Relaxed structures from a DFT study of Re on Ta's site in Ta2O5 (C2/c)

They can include metastable forms and reference structures, such as a clean host or a free molecule. Learned potentials proposed many of the starting structures, and made any amorphous part.

A periodic cell (O120ReTa47, charge -2, atomic moments summing to 1.9 μB), relaxed in r2SCAN:
168
Lattice="-12.8228 0 -0.0563 -3.7247 7.3006 -10.7666 -3.7247 -7.3006 -10.7666" pbc="T T T"
O -17.777 -0.4 -20.914
O -7.738 0.526 -20.156
O -10.576 -0.361 -19.544
O -13.111 0.252 -18.993
O -16.029 -0.296 -18.771
O -12.093 -2.102 -18.179
O -18.578 0.255 -18.058
Ta -16.82 1.226 -17.781
Ta -10.293 -1.185 -17.609
O -8.512 -0.503 -17.504
O -14.942 1.879 -17.535
Ta -6.784 -1.288 -17.399
Ta -13.201 1.241 -17.413
O -17.701 -2.132 -16.887
O -17.688 2.791 -16.896
O -11.264 0.339 -16.849
O -7.394 -2.768 -16.285
O -13.76 -0.29 -16.297
O -7.375 2.178 -16.283
O -16.704 0.264 -16.097
O -10.257 -2.183 -16.044
O -10.25 2.701 -16.02
O -12.76 -2.807 -15.5
O -12.774 2.094 -15.5
O -6.41 -0.384 -15.45
Ta -17.317 -1.171 -15.008
Ta -17.331 3.611 -14.962
Ta -10.889 -3.679 -14.923
O -15.568 -1.964 -14.865
Ta -10.938 1.194 -14.935
O -9.123 -4.394 -14.803
O -9.159 0.493 -14.827
O -15.554 2.924 -14.837
Ta -7.335 -3.691 -14.678
Ta -13.796 -1.291 -14.728
Ta -7.379 1.182 -14.737
Ta -13.79 3.655 -14.736
O -11.941 -0.347 -14.191
O -5.531 2.077 -14.159
O -11.924 4.507 -14.177
O -5.529 -2.782 -14.147
O -14.419 -4.611 -13.646
O -8.041 -2.176 -13.603
O -14.46 0.251 -13.641
O -8.037 2.695 -13.602
O -14.421 5.141 -13.617
O -17.315 -5.13 -13.38
O -10.892 -2.709 -13.36
O -17.344 -0.269 -13.384
O -17.335 4.578 -13.383
O -10.93 2.149 -13.348
O -7.005 -4.532 -12.776
O -13.4 -2.087 -12.825
O -7.03 0.346 -12.777
O -13.432 2.769 -12.811
O -7.016 5.208 -12.779
Ta -11.628 -1.205 -12.278
Ta -11.567 -6.062 -12.228
Ta -5.149 -3.598 -12.215
O -9.823 -0.491 -12.174
Ta -5.184 1.218 -12.217
O -16.231 1.933 -12.172
Ta -11.58 3.653 -12.241
Ta -5.168 6.079 -12.212
O -9.785 -5.365 -12.143
O -16.207 -2.915 -12.146
Ta -14.455 1.226 -12.081
O -9.81 4.365 -12.14
Ta -8.016 -6.066 -12.013
Ta -14.474 -3.757 -11.973
Ta -8.068 -1.197 -12.041
Ta -8.031 3.66 -12.037
Ta -14.451 6.137 -12.031
O -12.52 -4.495 -11.511
O -6.186 -2.081 -11.459
O -12.61 0.35 -11.5
O -6.198 2.771 -11.47
O -12.596 5.191 -11.501
O -15.12 -0.264 -10.95
O -15.122 4.579 -10.971
O -15.04 -5.151 -10.917
O -8.697 -2.692 -10.918
O -8.709 2.16 -10.922
O -8.696 7.023 -10.932
O -11.556 -7.047 -10.672
O -5.171 -4.597 -10.655
O -11.546 -2.114 -10.671
O -11.584 2.696 -10.662
O -5.174 0.267 -10.634
O -5.166 5.123 -10.636
O -7.689 -5.209 -10.12
O -14.063 -2.753 -10.128
O -7.688 -0.346 -10.1
O -14.099 2.074 -10.132
O -7.684 4.518 -10.096
Ta -12.171 -3.607 -9.563
Ta -12.255 1.193 -9.555
Ta -12.261 6.037 -9.575
Ta -5.719 -6.144 -9.54
O -10.435 -4.377 -9.45
Ta -5.836 -1.241 -9.531
O -10.48 0.486 -9.453
Ta -5.855 3.632 -9.513
O -10.467 5.346 -9.462
Ta -8.657 -3.692 -9.356
O -4.061 -1.945 -9.42
Ta -15.101 -1.245 -9.387
Ta -8.705 1.19 -9.354
O -4.078 2.909 -9.435
Ta -15.125 3.616 -9.404
Ta -8.706 6.086 -9.344
Re -14.945 -6.111 -9.183
O -13.152 -5.142 -8.904
O -6.857 -2.778 -8.781
O -13.271 -0.344 -8.807
O -6.865 2.077 -8.783
O -13.279 4.489 -8.815
O -2.919 -4.595 -8.17
O -9.367 -2.159 -8.244
O -2.959 0.265 -8.214
O -9.374 2.694 -8.243
O -2.99 5.097 -8.231
O -5.846 -5.135 -7.955
O -12.221 -2.671 -7.967
O -5.847 -0.271 -7.961
O -12.262 2.151 -7.983
O -5.852 4.58 -7.944
O -8.384 -4.529 -7.41
O -14.76 -2.068 -7.439
O -8.353 0.344 -7.415
O -14.771 2.763 -7.443
Ta -6.521 -3.683 -6.854
Ta -12.911 -1.2 -6.856
Ta -12.942 3.662 -6.865
O -11.141 -0.485 -6.751
Ta -6.512 1.226 -6.837
O -11.158 4.361 -6.774
O -4.766 -2.915 -6.746
Ta -9.361 -1.214 -6.674
O -4.736 1.93 -6.742
Ta -9.387 3.651 -6.666
Ta -2.985 -3.603 -6.637
Ta -2.959 1.222 -6.642
O -7.544 -2.099 -6.097
O -13.944 0.344 -6.118
O -7.53 2.765 -6.102
O -10.063 -2.702 -5.553
O -10.044 2.143 -5.573
O -3.635 -0.277 -5.529
O -12.928 -2.168 -5.287
O -6.505 0.257 -5.273
O -12.921 2.682 -5.302
O -2.62 -2.775 -4.692
O -9.016 -0.351 -4.72
O -2.612 2.07 -4.692
Ta -7.198 -1.241 -4.156
Ta -13.589 1.192 -4.171
O -5.411 -1.943 -4.053
O -11.814 0.481 -4.075
Ta -10.045 1.213 -3.973
Ta -3.646 -1.231 -3.95
O -1.784 -0.354 -3.377
O -8.185 2.074 -3.422
O -4.282 0.267 -2.834
O -7.18 -0.277 -2.589
O -9.685 0.347 -2.039
O -12.501 -0.493 -1.413
O -2.447 0.329 -0.685

A periodic cell (O120ReTa47, charge -4), relaxed in r2SCAN:
168
Lattice="-12.8228 0 -0.0563 -3.7247 7.3006 -10.7666 -3.7247 -7.3006 -10.7666" pbc="T T T"
O -17.718 -0.406 -20.913
O -7.717 0.566 -20.103
O -10.559 -0.358 -19.539
O -13.102 0.257 -18.989
O -15.989 -0.331 -18.761
O -12.088 -2.105 -18.178
O -18.628 0.232 -18.052
Ta -16.889 1.226 -17.903
Ta -10.3 -1.166 -17.61
O -14.956 1.903 -17.596
O -8.525 -0.503 -17.486
Ta -6.794 -1.292 -17.39
Ta -13.243 1.274 -17.415
O -17.711 -2.139 -16.883
O -17.704 2.811 -16.894
O -11.263 0.346 -16.845
O -7.407 -2.789 -16.282
O -13.775 -0.266 -16.294
O -7.396 2.199 -16.266
O -16.744 0.27 -16.123
O -10.259 -2.182 -16.048
O -10.254 2.719 -16.016
O -12.763 -2.793 -15.504
O -12.785 2.111 -15.507
O -6.433 -0.392 -15.443
Ta -17.306 -1.126 -15.042
Ta -10.944 1.213 -14.953
Ta -17.329 3.603 -14.995
Ta -10.873 -3.67 -14.922
O -15.565 -1.95 -14.871
O -9.119 -4.39 -14.787
O -9.17 0.505 -14.828
O -15.549 2.931 -14.838
Ta -7.317 -3.682 -14.669
Ta -13.795 -1.279 -14.731
Ta -7.387 1.191 -14.739
Ta -13.796 3.682 -14.718
O -11.943 -0.331 -14.2
O -5.535 2.083 -14.161
O -11.909 4.514 -14.18
O -5.538 -2.783 -14.139
O -14.424 -4.609 -13.644
O -8.047 -2.168 -13.601
O -14.462 0.259 -13.633
O -8.041 2.698 -13.589
O -14.399 5.152 -13.596
O -17.302 -5.121 -13.385
O -10.88 -2.691 -13.364
O -17.339 -0.254 -13.387
O -17.334 4.587 -13.4
O -10.93 2.153 -13.35
O -6.994 -4.53 -12.767
O -13.388 -2.067 -12.832
O -7.026 0.352 -12.77
O -13.427 2.776 -12.81
O -7.014 5.218 -12.773
Ta -11.623 -1.185 -12.29
Ta -11.553 -6.049 -12.225
Ta -5.135 -3.587 -12.223
O -16.2 -2.906 -12.153
O -9.813 -0.473 -12.179
Ta -5.178 1.223 -12.227
O -16.228 1.947 -12.171
Ta -11.568 3.657 -12.245
Ta -5.145 6.076 -12.221
O -9.766 -5.359 -12.139
Ta -14.451 1.234 -12.072
O -9.8 4.373 -12.141
Ta -8.001 -6.064 -12.001
Ta -14.461 -3.754 -11.957
Ta -8.064 -1.19 -12.04
Ta -8.019 3.671 -12.031
Ta -14.439 6.157 -11.986
O -12.496 -4.468 -11.523
O -6.176 -2.072 -11.455
O -12.603 0.373 -11.504
O -6.198 2.776 -11.473
O -12.581 5.182 -11.513
O -15.123 4.589 -10.955
O -15.009 -5.123 -10.889
O -8.686 -2.678 -10.918
O -15.108 -0.248 -10.937
O -8.709 2.17 -10.914
O -8.68 7.028 -10.93
O -11.529 -7.043 -10.68
O -5.157 -4.592 -10.66
O -11.528 -2.075 -10.677
O -11.568 2.706 -10.66
O -5.171 0.28 -10.635
O -5.154 5.12 -10.64
O -7.68 -5.193 -10.12
O -14.046 -2.724 -10.132
O -7.684 -0.336 -10.095
O -14.09 2.086 -10.129
O -7.673 4.522 -10.092
Ta -12.148 -3.576 -9.572
Ta -12.249 1.205 -9.556
Ta -12.249 6.037 -9.579
Ta -5.692 -6.141 -9.544
O -10.412 -4.361 -9.468
Ta -5.827 -1.229 -9.536
O -10.473 0.491 -9.452
Ta -5.85 3.642 -9.512
O -10.438 5.336 -9.471
Ta -8.646 -3.685 -9.351
O -4.055 -1.933 -9.429
Ta -15.093 -1.242 -9.374
O -4.081 2.899 -9.441
Ta -15.13 3.619 -9.39
Ta -8.7 1.197 -9.35
Ta -8.703 6.097 -9.332
Re -14.896 -6.085 -9.126
O -13.13 -5.089 -8.951
O -6.852 -2.76 -8.78
O -13.262 -0.325 -8.812
O -6.863 2.084 -8.781
O -13.287 4.484 -8.813
O -9.36 -2.139 -8.245
O -2.958 0.28 -8.215
O -9.374 2.695 -8.235
O -3.012 5.082 -8.226
O -2.899 -4.563 -8.13
O -12.186 -2.644 -7.961
O -5.836 -0.257 -7.965
O -12.249 2.162 -7.984
O -5.856 -5.131 -7.947
O -5.846 4.583 -7.943
O -8.4 -4.509 -7.413
O -14.737 -2.025 -7.435
O -8.343 0.356 -7.411
O -14.764 2.761 -7.439
Ta -6.514 -3.675 -6.864
Ta -12.899 -1.194 -6.861
Ta -12.94 3.675 -6.872
O -4.788 -2.887 -6.759
Ta -6.507 1.235 -6.839
O -11.155 4.366 -6.768
Ta -9.361 -1.204 -6.666
O -11.128 -0.456 -6.745
O -4.731 1.939 -6.74
Ta -9.385 3.654 -6.655
Ta -2.987 -3.573 -6.626
Ta -2.954 1.226 -6.635
O -7.543 -2.083 -6.093
O -13.939 0.355 -6.117
O -7.523 2.771 -6.101
O -10.031 2.15 -5.563
O -10.063 -2.681 -5.546
O -3.631 -0.277 -5.534
O -12.914 -2.155 -5.286
O -6.492 0.267 -5.274
O -12.915 2.684 -5.309
O -2.611 -2.751 -4.661
O -9.006 -0.339 -4.714
O -2.608 2.068 -4.689
Ta -7.192 -1.235 -4.161
Ta -13.578 1.197 -4.178
O -5.405 -1.936 -4.052
O -11.808 0.48 -4.077
Ta -10.04 1.223 -3.953
Ta -3.64 -1.22 -3.942
O -1.776 -0.343 -3.375
O -8.179 2.087 -3.427
O -4.275 0.277 -2.831
O -7.169 -0.261 -2.597
O -9.667 0.363 -2.026
O -12.488 -0.476 -1.401
O -2.427 0.329 -0.688

A periodic cell (O120ReTa47, charge -3, atomic moments summing to 1 μB), relaxed in r2SCAN:
168
Lattice="-12.8228 0 -0.0563 -3.7247 7.3006 -10.7666 -3.7247 -7.3006 -10.7666" pbc="T T T"
O -17.73 -0.416 -20.899
O -7.711 0.545 -20.106
O -10.553 -0.36 -19.536
O -13.097 0.259 -18.99
O -15.997 -0.333 -18.757
O -12.086 -2.103 -18.176
O -18.626 0.235 -18.047
Ta -16.885 1.225 -17.884
Ta -10.299 -1.171 -17.602
O -14.959 1.897 -17.589
O -8.52 -0.507 -17.486
Ta -6.794 -1.302 -17.385
Ta -13.243 1.268 -17.411
O -17.709 -2.143 -16.877
O -17.703 2.808 -16.898
O -11.26 0.344 -16.842
O -7.408 -2.793 -16.281
O -13.77 -0.27 -16.294
O -7.39 2.2 -16.269
O -16.74 0.271 -16.118
O -10.254 -2.183 -16.041
O -10.251 2.717 -16.014
O -12.76 -2.796 -15.5
O -12.783 2.112 -15.507
O -6.432 -0.394 -15.441
Ta -17.306 -1.13 -15.036
Ta -17.326 3.597 -14.986
Ta -10.871 -3.674 -14.917
O -15.565 -1.953 -14.868
Ta -10.94 1.211 -14.949
O -9.116 -4.392 -14.781
O -9.165 0.505 -14.825
O -15.546 2.93 -14.832
Ta -7.315 -3.685 -14.662
Ta -13.795 -1.282 -14.729
Ta -7.384 1.19 -14.739
Ta -13.791 3.679 -14.721
O -11.941 -0.332 -14.197
O -5.53 2.079 -14.16
O -11.911 4.515 -14.176
O -5.534 -2.785 -14.134
O -14.416 -4.606 -13.637
O -8.043 -2.17 -13.597
O -14.458 0.26 -13.634
O -8.035 2.698 -13.591
O -14.401 5.155 -13.595
O -17.302 -5.124 -13.377
O -10.882 -2.694 -13.359
O -17.34 -0.259 -13.383
O -17.333 4.581 -13.397
O -10.931 2.153 -13.348
O -6.995 -4.532 -12.762
O -13.389 -2.069 -12.83
O -7.027 0.353 -12.771
O -13.427 2.778 -12.808
O -7.011 5.216 -12.773
Ta -11.621 -1.184 -12.29
Ta -11.55 -6.053 -12.216
Ta -5.135 -3.586 -12.216
O -9.813 -0.473 -12.179
Ta -5.178 1.219 -12.22
O -16.228 1.944 -12.171
Ta -11.567 3.657 -12.241
Ta -5.15 6.07 -12.218
O -9.767 -5.364 -12.136
O -16.196 -2.91 -12.143
Ta -14.45 1.237 -12.078
O -9.799 4.37 -12.138
Ta -7.998 -6.066 -12
Ta -14.457 -3.752 -11.955
Ta -8.064 -1.19 -12.037
Ta -8.018 3.666 -12.029
Ta -14.439 6.16 -11.997
O -12.494 -4.469 -11.518
O -6.174 -2.072 -11.452
O -12.605 0.368 -11.501
O -6.195 2.774 -11.47
O -12.581 5.187 -11.504
O -15.118 4.586 -10.962
O -15.005 -5.125 -10.884
O -8.685 -2.678 -10.914
O -15.116 -0.248 -10.943
O -8.707 2.168 -10.913
O -8.682 7.023 -10.932
O -11.532 -7.047 -10.669
O -5.157 -4.596 -10.655
O -11.528 -2.073 -10.674
O -11.57 2.704 -10.657
O -5.168 0.278 -10.629
O -5.149 5.119 -10.638
O -7.679 -5.201 -10.116
O -14.045 -2.724 -10.132
O -7.681 -0.335 -10.094
O -14.091 2.083 -10.128
O -7.669 4.523 -10.091
Ta -12.148 -3.571 -9.572
Ta -12.25 1.203 -9.554
Ta -12.244 6.027 -9.568
Ta -5.685 -6.142 -9.537
O -10.416 -4.358 -9.468
Ta -5.826 -1.231 -9.53
Ta -5.849 3.64 -9.507
O -10.438 5.334 -9.459
Ta -8.643 -3.689 -9.353
O -4.051 -1.933 -9.419
Ta -15.092 -1.232 -9.38
O -10.473 0.492 -9.449
O -4.074 2.903 -9.436
Ta -15.126 3.622 -9.397
Ta -8.699 1.196 -9.348
Ta -8.697 6.1 -9.332
Re -14.898 -6.084 -9.127
O -13.123 -5.097 -8.939
O -6.853 -2.762 -8.779
O -13.264 -0.328 -8.806
O -6.86 2.083 -8.778
O -13.273 4.48 -8.808
O -9.362 -2.143 -8.242
O -2.955 0.28 -8.21
O -9.369 2.696 -8.233
O -2.999 5.087 -8.227
O -2.904 -4.554 -8.134
O -5.85 -5.127 -7.951
O -12.199 -2.646 -7.963
O -5.838 -0.259 -7.96
O -12.252 2.156 -7.978
O -5.845 4.58 -7.939
O -8.396 -4.512 -7.411
O -14.75 -2.038 -7.435
O -8.344 0.354 -7.409
O -14.763 2.764 -7.437
Ta -6.52 -3.674 -6.858
Ta -12.898 -1.191 -6.851
Ta -12.938 3.666 -6.861
O -4.788 -2.888 -6.75
Ta -6.505 1.235 -6.835
O -11.154 4.365 -6.769
Ta -9.356 -1.204 -6.67
O -11.132 -0.464 -6.744
O -4.729 1.938 -6.735
Ta -9.382 3.657 -6.655
Ta -2.99 -3.565 -6.621
Ta -2.951 1.229 -6.633
O -7.546 -2.085 -6.091
O -13.937 0.353 -6.113
O -7.523 2.77 -6.095
O -10.036 2.15 -5.564
O -10.065 -2.681 -5.542
O -3.63 -0.275 -5.528
O -12.917 -2.161 -5.285
O -6.494 0.265 -5.271
O -12.909 2.682 -5.3
O -2.611 -2.758 -4.669
O -9.006 -0.338 -4.711
O -2.602 2.068 -4.684
Ta -7.195 -1.232 -4.156
Ta -13.578 1.195 -4.166
O -11.804 0.484 -4.068
O -5.406 -1.933 -4.047
Ta -10.037 1.226 -3.958
Ta -3.642 -1.221 -3.941
O -1.775 -0.347 -3.372
O -8.176 2.083 -3.416
O -4.27 0.277 -2.83
O -7.173 -0.265 -2.589
O -9.674 0.361 -2.024
O -12.49 -0.484 -1.403
O -2.427 0.326 -0.677

A periodic cell (O120ReTa47, charge -1, atomic moments summing to 2.8 μB), relaxed in r2SCAN:
168
Lattice="-12.8228 0 -0.0563 -3.7247 7.3006 -10.7666 -3.7247 -7.3006 -10.7666" pbc="T T T"
O -17.788 -0.375 -20.925
O -7.774 0.517 -20.205
O -10.578 -0.356 -19.542
O -13.095 0.263 -18.997
O -15.99 -0.266 -18.741
O -12.079 -2.093 -18.18
O -18.491 0.346 -18.169
Ta -10.242 -1.196 -17.606
Ta -16.646 1.235 -17.614
O -8.465 -0.493 -17.508
O -14.87 1.937 -17.518
Ta -6.693 -1.203 -17.416
Ta -13.095 1.226 -17.424
O -17.667 -2.088 -16.889
O -11.253 0.343 -16.854
O -17.662 2.78 -16.884
O -7.354 -2.706 -16.297
O -13.758 -0.277 -16.302
O -7.354 2.165 -16.291
O -10.242 -2.17 -16.037
O -16.648 0.267 -16.048
O -10.24 2.695 -16.023
O -12.75 -2.792 -15.498
O -6.341 -0.351 -15.465
O -12.751 2.088 -15.484
Ta -10.908 -3.673 -14.917
O -15.551 -1.951 -14.852
Ta -17.324 -1.242 -14.941
Ta -10.914 1.196 -14.906
Ta -17.325 3.631 -14.941
O -9.132 -4.383 -14.829
O -9.135 0.49 -14.819
O -15.548 2.927 -14.841
Ta -7.358 -3.674 -14.727
Ta -13.772 -1.261 -14.731
Ta -7.359 1.195 -14.73
Ta -13.774 3.643 -14.742
O -5.521 -2.782 -14.153
O -11.931 -0.351 -14.174
O -11.92 4.513 -14.172
O -5.516 2.084 -14.146
O -14.432 -4.604 -13.656
O -8.03 -2.17 -13.614
O -14.443 0.26 -13.634
O -8.025 2.7 -13.608
O -14.42 5.134 -13.618
O -17.324 -5.134 -13.377
O -17.328 -0.273 -13.373
O -17.326 4.595 -13.369
O -10.904 -2.711 -13.349
O -10.91 2.159 -13.336
O -7.013 -4.523 -12.789
O -13.419 -2.105 -12.806
O -7.016 0.342 -12.779
O -13.42 2.773 -12.803
O -7.011 5.211 -12.78
Ta -11.575 -6.066 -12.23
Ta -5.169 -3.627 -12.199
O -16.227 -2.914 -12.173
Ta -11.61 -1.22 -12.235
Ta -5.173 1.229 -12.202
O -16.22 1.935 -12.162
Ta -11.581 3.669 -12.224
Ta -5.17 6.1 -12.2
O -9.797 -5.358 -12.145
O -9.82 -0.506 -12.144
Ta -14.441 1.231 -12.07
O -9.803 4.373 -12.133
Ta -8.024 -6.061 -12.034
Ta -14.479 -3.713 -12.024
Ta -8.045 -1.202 -12.045
Ta -8.028 3.669 -12.04
Ta -14.447 6.129 -12.044
O -12.568 -4.522 -11.487
O -6.192 -2.085 -11.464
O -12.602 0.343 -11.487
O -6.187 2.777 -11.463
O -12.593 5.205 -11.491
O -15.1 -5.139 -10.968
O -15.109 -0.27 -10.95
O -15.116 4.59 -10.961
O -8.699 -2.704 -10.925
O -8.697 2.16 -10.928
O -8.694 7.031 -10.927
O -11.559 -7.032 -10.665
O -11.575 -2.159 -10.651
O -11.581 2.699 -10.656
O -5.177 -4.592 -10.636
O -5.175 0.266 -10.632
O -5.172 5.133 -10.631
O -7.685 -5.21 -10.107
O -14.087 -2.778 -10.116
O -7.686 -0.35 -10.099
O -14.094 2.084 -10.123
O -7.683 4.518 -10.096
Ta -12.273 6.079 -9.552
Ta -5.782 -6.131 -9.524
Ta -12.24 -3.665 -9.548
Ta -5.843 -1.245 -9.52
O -10.476 0.488 -9.451
Ta -12.252 1.194 -9.545
Ta -5.842 3.629 -9.515
O -10.479 5.369 -9.456
O -10.468 -4.379 -9.447
Ta -8.688 -3.685 -9.361
O -4.064 -1.943 -9.424
Ta -15.108 -1.244 -9.386
Ta -8.701 1.193 -9.359
O -4.066 2.923 -9.424
Ta -15.111 3.632 -9.392
Ta -8.705 6.069 -9.357
Re -15.038 -6.088 -9.294
O -13.235 -5.206 -8.803
O -6.856 -2.783 -8.779
O -13.268 -0.347 -8.805
O -6.858 2.083 -8.782
O -13.272 4.515 -8.805
O -2.962 -4.585 -8.209
O -9.363 -2.171 -8.24
O -2.955 0.266 -8.215
O -9.369 2.7 -8.248
O -2.96 5.134 -8.219
O -12.247 -2.701 -7.971
O -5.844 -0.27 -7.954
O -12.256 2.162 -7.976
O -5.842 -5.138 -7.948
O -5.841 4.591 -7.945
O -8.36 -4.53 -7.408
O -14.759 -2.079 -7.439
O -8.351 0.344 -7.415
O -14.766 2.778 -7.44
Ta -12.918 -1.204 -6.859
Ta -12.925 3.67 -6.864
Ta -6.505 -3.656 -6.839
O -11.142 -0.496 -6.765
Ta -6.511 1.23 -6.834
O -11.149 4.372 -6.769
Ta -2.963 -3.63 -6.653
O -4.742 -2.923 -6.736
Ta -9.363 -1.208 -6.673
O -4.734 1.936 -6.742
Ta -9.374 3.664 -6.676
Ta -2.957 1.232 -6.648
O -7.529 -2.096 -6.094
O -13.94 0.346 -6.121
O -7.528 2.776 -6.101
O -10.044 -2.703 -5.551
O -10.036 2.155 -5.571
O -3.628 -0.271 -5.531
O -12.926 -2.164 -5.286
O -6.51 0.263 -5.268
O -12.929 2.7 -5.294
O -2.613 -2.779 -4.694
O -9.02 -0.349 -4.728
O -2.615 2.083 -4.701
Ta -7.188 -1.242 -4.151
Ta -13.594 1.196 -4.176
O -5.407 -1.944 -4.054
O -11.82 0.488 -4.088
Ta -3.634 -1.235 -3.96
Ta -10.045 1.205 -3.987
O -1.788 -0.349 -3.38
O -8.194 2.083 -3.418
O -4.293 0.265 -2.839
O -7.18 -0.272 -2.586
O -9.689 0.347 -2.049
O -12.497 -0.488 -1.413
O -2.458 0.343 -0.697

A periodic cell (O120ReTa47, charge +1, atomic moments summing to 1 μB), relaxed in r2SCAN:
168
Lattice="-12.8228 0 -0.0563 -3.7247 7.3006 -10.7666 -3.7247 -7.3006 -10.7666" pbc="T T T"
O -17.864 -0.333 -20.862
O -7.715 0.506 -20.163
O -10.563 -0.349 -19.548
O -13.071 0.281 -19.018
O -15.988 -0.264 -18.739
O -18.498 0.378 -18.277
O -12.071 -2.082 -18.177
Ta -10.23 -1.202 -17.596
Ta -16.607 1.248 -17.623
O -8.451 -0.492 -17.514
Ta -13.066 1.25 -17.453
O -14.85 1.962 -17.543
Ta -6.685 -1.217 -17.407
O -17.658 -2.078 -16.897
O -11.247 0.352 -16.863
O -17.659 2.776 -16.9
O -13.765 -0.256 -16.354
O -7.35 -2.703 -16.299
O -7.344 2.161 -16.309
O -16.646 0.272 -16.068
O -10.23 -2.161 -16.024
O -10.227 2.711 -16.032
O -12.742 -2.765 -15.492
O -6.326 -0.339 -15.483
O -12.74 2.095 -15.499
Ta -10.903 -3.665 -14.912
Ta -17.313 -1.235 -14.943
Ta -10.897 1.214 -14.914
O -15.535 2.926 -14.856
Ta -17.31 3.632 -14.945
O -9.125 -4.367 -14.811
O -15.531 -1.929 -14.85
Ta -13.759 -1.206 -14.79
O -9.124 0.498 -14.823
Ta -13.76 3.637 -14.757
Ta -7.347 -3.672 -14.722
Ta -7.348 1.202 -14.732
O -11.914 -0.339 -14.176
O -5.507 2.09 -14.153
O -11.925 4.531 -14.171
O -5.497 -2.78 -14.145
O -14.421 0.279 -13.651
O -14.434 -4.619 -13.59
O -8.006 -2.162 -13.614
O -8.017 2.703 -13.618
O -14.442 5.138 -13.64
O -17.311 -5.14 -13.375
O -17.312 -0.265 -13.379
O -17.317 4.598 -13.379
O -10.911 -2.689 -13.343
O -10.906 2.176 -13.344
O -6.994 -4.52 -12.779
O -13.415 -2.061 -12.826
O -6.994 0.347 -12.79
O -13.415 2.786 -12.81
O -7.005 5.212 -12.787
Ta -11.571 -6.075 -12.23
Ta -5.148 -3.644 -12.197
Ta -11.534 -1.165 -12.237
Ta -5.158 1.242 -12.203
O -16.203 1.943 -12.168
Ta -11.579 3.68 -12.225
Ta -5.168 6.097 -12.203
O -9.797 -5.362 -12.125
Ta -14.361 -3.553 -12.092
O -16.182 -2.973 -12.127
O -9.772 -0.477 -12.13
Ta -14.428 1.24 -12.076
O -9.8 4.378 -12.134
Ta -14.452 6.101 -12.072
Ta -8.017 -6.066 -12.04
Ta -7.994 -1.198 -12.043
Ta -8.024 3.668 -12.046
O -12.618 -4.524 -11.483
O -6.165 -2.095 -11.461
O -12.58 0.353 -11.499
O -6.179 2.781 -11.464
O -12.604 5.227 -11.476
O -15.09 -0.276 -10.966
O -15.109 4.597 -10.955
O -8.68 -2.701 -10.936
O -8.688 2.167 -10.928
O -8.687 7.035 -10.925
O -15.057 -5.183 -10.823
O -11.602 -7.023 -10.65
O -11.587 -2.162 -10.677
O -11.58 2.709 -10.66
O -5.127 -4.627 -10.634
O -5.159 0.271 -10.636
O -5.166 5.136 -10.631
O -7.645 -5.209 -10.091
O -14.097 -2.802 -10.126
O -7.667 -0.344 -10.098
O -14.087 2.084 -10.129
O -7.677 4.522 -10.099
Ta -5.824 -6.107 -9.511
O -10.458 -4.371 -9.458
Ta -12.228 -3.657 -9.549
Ta -5.827 -1.225 -9.512
O -10.467 0.495 -9.455
Ta -12.242 1.202 -9.545
Ta -5.835 3.631 -9.516
Ta -12.25 6.063 -9.541
Ta -8.679 -3.66 -9.364
O -4.054 -1.94 -9.422
Ta -15.106 -1.226 -9.387
Ta -8.689 1.201 -9.359
O -4.059 2.924 -9.422
Ta -15.105 3.624 -9.39
O -10.474 5.373 -9.445
Ta -8.69 6.064 -9.359
Re -15.081 -6.08 -9.331
O -13.271 -5.218 -8.817
O -6.845 -2.775 -8.78
O -13.26 -0.348 -8.813
O -6.852 2.089 -8.775
O -13.267 4.521 -8.808
O -2.975 -4.627 -8.221
O -9.355 -2.162 -8.248
O -2.95 0.269 -8.219
O -9.361 2.701 -8.238
O -2.951 5.13 -8.212
O -12.242 -2.702 -7.979
O -12.248 2.166 -7.976
O -5.835 -5.136 -7.949
O -5.833 -0.263 -7.942
O -5.839 4.597 -7.945
O -14.756 -2.097 -7.451
O -8.334 -4.508 -7.417
O -8.346 0.349 -7.41
O -14.759 2.779 -7.441
Ta -12.915 -1.192 -6.863
Ta -12.916 3.668 -6.861
Ta -6.499 -3.62 -6.832
O -11.139 -0.49 -6.77
Ta -6.507 1.24 -6.828
O -11.14 4.376 -6.767
O -4.722 -2.922 -6.748
Ta -9.363 -1.195 -6.677
O -4.73 1.944 -6.734
Ta -9.364 3.671 -6.673
Ta -2.949 -3.626 -6.636
Ta -2.955 1.238 -6.647
O -7.519 -2.081 -6.091
O -13.935 0.346 -6.126
O -7.525 2.784 -6.085
O -10.029 -2.696 -5.559
O -3.622 -0.267 -5.532
O -10.037 2.181 -5.537
O -12.923 -2.166 -5.299
O -6.512 0.276 -5.256
O -12.924 2.705 -5.292
O -2.613 -2.784 -4.719
O -9.021 -0.34 -4.724
O -2.609 2.088 -4.7
Ta -13.588 1.195 -4.179
O -5.403 -1.936 -4.054
Ta -7.177 -1.232 -4.148
O -11.812 0.493 -4.084
Ta -3.625 -1.231 -3.963
Ta -10.036 1.195 -3.982
O -1.786 -0.347 -3.386
O -8.198 2.095 -3.396
O -4.292 0.271 -2.844
O -7.184 -0.268 -2.57
O -9.699 0.345 -2.027
O -12.497 -0.482 -1.399
O -2.45 0.344 -0.691
